Relaxed structures: Pnma GaO2H(100) on Fm-3m Mg2Ge(111)

5 cells of GaO2H(100) on 4 of Mg2Ge(111), with [001] along [10-1]; the film is strained by +4.7% and +0.1% in the plane and −1.7% along its normal. The learned potential PET-MAD placed the film on the substrate, for up to three pairs of terminations. DFT then relaxed up to 6 Å on each side of the interface, with the rest of the substrate held and the rest of the film rigid, and the same atoms of each slab alone.

The interface (40 Ga, 28 Ge, 40 H, 56 Mg and 80 O atoms), relaxed in r2SCAN+rVV10:
244
Lattice="4.4848 0 0 0 15.5359 0 0 0 57.6" pbc="T T F"
Mg 4.484 2.59 6.613
Mg 2.242 6.474 6.613
Mg 4.484 10.358 6.613
Mg 2.242 14.242 6.613
Ge 4.483 0 7.315
Ge 2.241 3.883 7.315
Ge 4.483 7.768 7.315
Ge 2.241 11.652 7.315
Mg 2.243 1.295 8.314
Mg 0.001 5.179 8.314
Mg 2.243 9.063 8.314
Mg 0.001 12.947 8.314
Mg 0.001 0 10.112
Mg 2.244 3.884 10.112
Mg 0.001 7.768 10.112
Mg 2.244 11.652 10.112
Ge 2.243 1.295 11.053
Ge 0 5.179 11.053
Ge 2.243 9.063 11.053
Ge 0 12.947 11.053
Mg 0 2.589 11.953
Mg 2.242 6.473 11.953
Mg 0 10.357 11.953
Mg 2.242 14.241 11.953
Mg 2.242 1.295 13.784
Mg 0 5.179 13.784
Mg 2.242 9.063 13.784
Mg 0 12.947 13.784
Ge 0 2.589 14.699
Ge 2.242 6.473 14.699
Ge 0 10.357 14.699
Ge 2.242 14.241 14.699
Mg 0 0 15.614
Mg 2.242 3.884 15.614
Mg 0 7.768 15.614
Mg 2.242 11.652 15.614
Mg 0 2.589 17.445
Mg 2.242 6.473 17.445
Mg 0 10.357 17.445
Mg 2.242 14.241 17.445
Ge 0 0 18.361
Ge 2.242 3.884 18.361
Ge 0 7.768 18.361
Ge 2.242 11.652 18.361
Mg 2.242 1.295 19.276
Mg 0 5.179 19.276
Mg 2.242 9.063 19.276
Mg 0 12.947 19.276
Mg 0 0 21.107
Mg 2.242 3.884 21.107
Mg 0 7.768 21.107
Mg 2.242 11.652 21.107
Ge 2.242 1.295 22.023
Ge 0 5.179 22.023
Ge 2.242 9.063 22.023
Ge 0 12.947 22.023
Mg 0 2.589 22.938
Mg 2.242 6.473 22.938
Mg 0 10.357 22.938
Mg 2.242 14.241 22.938
Mg 2.242 1.295 24.769
Mg 0 5.179 24.769
Mg 2.242 9.063 24.769
Mg 0 12.947 24.769
Ge 4.466 2.582 25.727
Ge 2.247 6.465 25.683
Ge 4.469 10.349 25.656
Ge 2.265 14.24 25.686
Mg 0.007 7.755 26.638
Mg 2.216 11.645 26.59
Mg 2.21 3.862 26.695
Mg 0.041 15.53 26.679
Mg 4.451 10.316 28.406
Mg 2.226 6.505 28.459
Mg 2.295 14.241 28.46
Mg 4.438 2.514 28.622
Ge 2.175 11.591 29.288
Ge 2.146 3.898 29.423
Ge 0.025 7.805 29.412
Ge 0.106 15.464 29.45
Mg 4.398 5.236 30.245
Mg 4.467 12.845 30.233
Mg 2.292 9.022 30.337
Mg 2.401 0.827 30.824
H 2.829 11.767 31.535
H 2.784 3.074 31.598
H 2.516 5.231 31.742
O 3.414 5.487 32.034
O 3.495 12.317 32.029
H 2.621 14.1 32.003
O 2.863 2.284 32.191
O 2.542 9.203 32.346
O 2.648 15.007 32.355
H 1.738 9.547 32.781
Ga 3.708 8.748 33.715
Ga 3.753 2.519 33.759
Ga 3.791 5.63 33.802
Ga 3.852 11.871 33.765
Ga 3.761 14.972 33.802
O 0.241 0.978 34.145
O 0.233 7.22 34.094
O 0.297 10.272 34.067
O 0.247 4.053 34.15
O 0.278 13.449 34.177
O 2.452 5.633 35.116
O 2.5 11.853 35.093
O 2.496 2.52 35.177
O 2.507 8.746 35.182
O 2.523 14.976 35.235
Ga 1.432 0.975 35.684
Ga 1.437 4.062 35.674
Ga 1.425 7.207 35.664
Ga 1.45 10.297 35.671
Ga 1.47 13.425 35.679
H 3.826 2.525 36.281
H 3.817 5.636 36.312
H 3.829 8.743 36.264
H 3.845 11.847 36.27
H 3.828 14.968 36.296
O 0.296 2.529 36.542
O 0.291 5.643 36.531
O 0.3 8.75 36.529
O 0.315 11.842 36.519
O 0.303 14.97 36.551
O 2.053 0.98 37.59
O 2.053 4.087 37.59
O 2.053 7.194 37.59
O 2.053 10.302 37.59
O 2.053 13.409 37.59
H 2.996 0.957 37.918
H 2.996 4.064 37.918
H 2.996 7.171 37.918
H 2.996 10.278 37.918
H 2.996 13.385 37.918
Ga 0.909 2.538 38.447
Ga 0.909 5.645 38.447
Ga 0.909 8.752 38.447
Ga 0.909 11.859 38.447
Ga 0.909 14.966 38.447
O 4.305 0.989 38.94
O 4.305 4.096 38.94
O 4.305 7.203 38.94
O 4.305 10.31 38.94
O 4.305 13.418 38.94
O 2.067 2.542 39.982
O 2.067 5.649 39.982
O 2.067 8.756 39.982
O 2.067 11.864 39.982
O 2.067 14.971 39.982
Ga 3.153 0.984 40.479
Ga 3.153 4.091 40.479
Ga 3.153 7.198 40.479
Ga 3.153 10.306 40.479
Ga 3.153 13.413 40.479
H 0.751 2.505 41.014
H 0.751 5.612 41.014
H 0.751 8.72 41.014
H 0.751 11.827 41.014
H 0.751 14.934 41.014
O 4.293 2.534 41.343
O 4.293 5.641 41.343
O 4.293 8.748 41.343
O 4.293 11.855 41.343
O 4.293 14.962 41.343
O 2.544 0.99 42.383
O 2.544 4.097 42.383
O 2.544 7.204 42.383
O 2.544 10.311 42.383
O 2.544 13.418 42.383
H 1.601 1.023 42.711
H 1.601 4.13 42.711
H 1.601 7.238 42.711
H 1.601 10.345 42.711
H 1.601 13.452 42.711
Ga 3.683 2.539 43.248
Ga 3.683 5.646 43.248
Ga 3.683 8.753 43.248
Ga 3.683 11.86 43.248
Ga 3.683 14.967 43.248
O 0.284 0.98 43.747
O 0.284 4.087 43.747
O 0.284 7.194 43.747
O 0.284 10.301 43.747
O 0.284 13.408 43.747
O 2.525 2.527 44.785
O 2.525 5.634 44.785
O 2.525 8.741 44.785
O 2.525 11.848 44.785
O 2.525 14.955 44.785
Ga 1.443 0.979 45.283
Ga 1.443 4.087 45.283
Ga 1.443 7.194 45.283
Ga 1.443 10.301 45.283
Ga 1.443 13.408 45.283
H 3.847 2.558 45.81
H 3.847 5.666 45.81
H 3.847 8.773 45.81
H 3.847 11.88 45.81
H 3.847 14.987 45.81
O 0.303 2.531 46.142
O 0.303 5.638 46.142
O 0.303 8.746 46.142
O 0.303 11.853 46.142
O 0.303 14.96 46.142
O 2.044 0.986 47.19
O 2.044 4.093 47.19
O 2.044 7.201 47.19
O 2.044 10.308 47.19
O 2.044 13.415 47.19
H 2.995 0.986 47.487
H 2.995 4.093 47.487
H 2.995 7.2 47.487
H 2.995 10.308 47.487
H 2.995 13.415 47.487
Ga 0.907 2.541 48.055
Ga 0.907 5.648 48.055
Ga 0.907 8.755 48.055
Ga 0.907 11.862 48.055
Ga 0.907 14.969 48.055
O 4.295 0.987 48.5
O 4.295 4.094 48.5
O 4.295 7.201 48.5
O 4.295 10.308 48.5
O 4.295 13.415 48.5
O 1.992 2.54 49.623
O 1.992 5.647 49.623
O 1.992 8.754 49.623
O 1.992 11.861 49.623
O 1.992 14.969 49.623
Ga 3.173 0.985 50.014
Ga 3.173 4.093 50.014
Ga 3.173 7.2 50.014
Ga 3.173 10.307 50.014
Ga 3.173 13.414 50.014
H 0.457 2.537 50.898
H 0.457 5.645 50.898
H 0.457 8.752 50.898
H 0.457 11.859 50.898
H 0.457 14.966 50.898
O 3.972 2.539 51.005
O 3.972 5.646 51.005
O 3.972 8.753 51.005
O 3.972 11.86 51.005
O 3.972 14.967 51.005

The strained slab of Pnma GaO2H(100) alone (40 Ga, 40 H and 80 O atoms), relaxed in r2SCAN+rVV10:
160
Lattice="4.4848 0 0 0 15.5359 0 0 0 32" pbc="T T F"
O 2.841 0.914 6.864
O 2.839 4.021 6.867
O 2.833 7.128 6.873
O 2.834 10.234 6.868
O 2.843 13.345 6.859
H 1.872 0.914 6.971
H 1.87 4.021 6.973
H 1.864 7.129 6.978
H 1.865 10.234 6.973
H 1.874 13.346 6.965
Ga 3.642 2.467 7.85
Ga 3.638 11.79 7.845
Ga 3.641 14.896 7.849
Ga 3.642 5.574 7.852
Ga 3.639 8.683 7.853
O 0.336 0.912 8.251
O 0.337 4.019 8.25
O 0.333 7.129 8.254
O 0.331 10.239 8.256
O 0.334 13.341 8.252
O 2.522 2.466 9.361
O 2.522 5.576 9.364
O 2.525 8.68 9.369
O 2.522 11.789 9.359
O 2.523 14.897 9.362
Ga 1.428 0.914 9.812
Ga 1.429 4.02 9.811
Ga 1.427 7.128 9.813
Ga 1.43 10.235 9.812
Ga 1.429 13.343 9.811
H 3.824 2.466 10.389
H 3.826 5.569 10.388
H 3.825 8.682 10.388
H 3.824 11.787 10.389
H 3.824 14.895 10.39
O 0.293 2.468 10.679
O 0.294 5.573 10.679
O 0.293 8.684 10.678
O 0.293 11.788 10.677
O 0.293 14.896 10.679
O 2.035 0.915 11.724
O 2.035 4.022 11.724
O 2.035 7.129 11.724
O 2.035 10.236 11.724
O 2.035 13.343 11.724
H 2.978 0.891 12.053
H 2.978 3.998 12.053
H 2.978 7.106 12.053
H 2.978 10.213 12.053
H 2.978 13.32 12.053
Ga 0.891 2.472 12.582
Ga 0.891 5.58 12.582
Ga 0.891 8.687 12.582
Ga 0.891 11.794 12.582
Ga 0.891 14.901 12.582
O 4.287 0.923 13.074
O 4.287 4.031 13.074
O 4.287 7.138 13.074
O 4.287 10.245 13.074
O 4.287 13.352 13.074
O 2.049 2.477 14.117
O 2.049 5.584 14.117
O 2.049 8.691 14.117
O 2.049 11.798 14.117
O 2.049 14.905 14.117
Ga 3.135 0.919 14.613
Ga 3.135 4.026 14.613
Ga 3.135 7.133 14.613
Ga 3.135 10.24 14.613
Ga 3.135 13.347 14.613
H 0.733 2.44 15.148
H 0.733 5.547 15.148
H 0.733 8.654 15.148
H 0.733 11.761 15.148
H 0.733 14.869 15.148
O 4.275 2.468 15.477
O 4.275 5.575 15.477
O 4.275 8.682 15.477
O 4.275 11.79 15.477
O 4.275 14.897 15.477
O 2.526 0.924 16.518
O 2.526 4.032 16.518
O 2.526 7.139 16.518
O 2.526 10.246 16.518
O 2.526 13.353 16.518
H 1.583 0.958 16.846
H 1.583 4.065 16.846
H 1.583 7.172 16.846
H 1.583 10.279 16.846
H 1.583 13.387 16.846
Ga 3.665 2.473 17.383
Ga 3.665 5.58 17.383
Ga 3.665 8.688 17.383
Ga 3.665 11.795 17.383
Ga 3.665 14.902 17.383
O 0.266 0.914 17.881
O 0.266 4.021 17.881
O 0.266 7.128 17.881
O 0.266 10.236 17.881
O 0.266 13.343 17.881
O 2.507 2.461 18.919
O 2.507 5.568 18.919
O 2.507 8.676 18.919
O 2.507 11.783 18.919
O 2.507 14.89 18.919
Ga 1.425 0.914 19.417
Ga 1.425 4.021 19.417
Ga 1.425 7.128 19.417
Ga 1.425 10.236 19.417
Ga 1.425 13.343 19.417
H 3.829 2.493 19.945
H 3.829 5.6 19.945
H 3.829 8.707 19.945
H 3.829 11.815 19.945
H 3.829 14.922 19.945
O 0.285 2.466 20.276
O 0.285 5.573 20.276
O 0.285 8.68 20.276
O 0.285 11.787 20.276
O 0.285 14.895 20.276
O 2.026 0.921 21.324
O 2.026 4.028 21.324
O 2.026 7.135 21.324
O 2.026 10.242 21.324
O 2.026 13.35 21.324
H 2.977 0.921 21.621
H 2.977 4.028 21.621
H 2.977 7.135 21.621
H 2.977 10.242 21.621
H 2.977 13.35 21.621
Ga 0.889 2.475 22.189
Ga 0.889 5.582 22.189
Ga 0.889 8.69 22.189
Ga 0.889 11.797 22.189
Ga 0.889 14.904 22.189
O 4.276 0.921 22.634
O 4.276 4.028 22.634
O 4.276 7.135 22.634
O 4.276 10.243 22.634
O 4.276 13.35 22.634
O 1.974 2.474 23.758
O 1.974 5.582 23.758
O 1.974 8.689 23.758
O 1.974 11.796 23.758
O 1.974 14.903 23.758
Ga 3.154 0.92 24.149
Ga 3.154 4.027 24.149
Ga 3.154 7.134 24.149
Ga 3.154 10.242 24.149
Ga 3.154 13.349 24.149
H 0.439 2.472 25.032
H 0.439 5.579 25.032
H 0.439 8.687 25.032
H 0.439 11.794 25.032
H 0.439 14.901 25.032
O 3.954 2.473 25.14
O 3.954 5.58 25.14
O 3.954 8.688 25.14
O 3.954 11.795 25.14
O 3.954 14.902 25.14
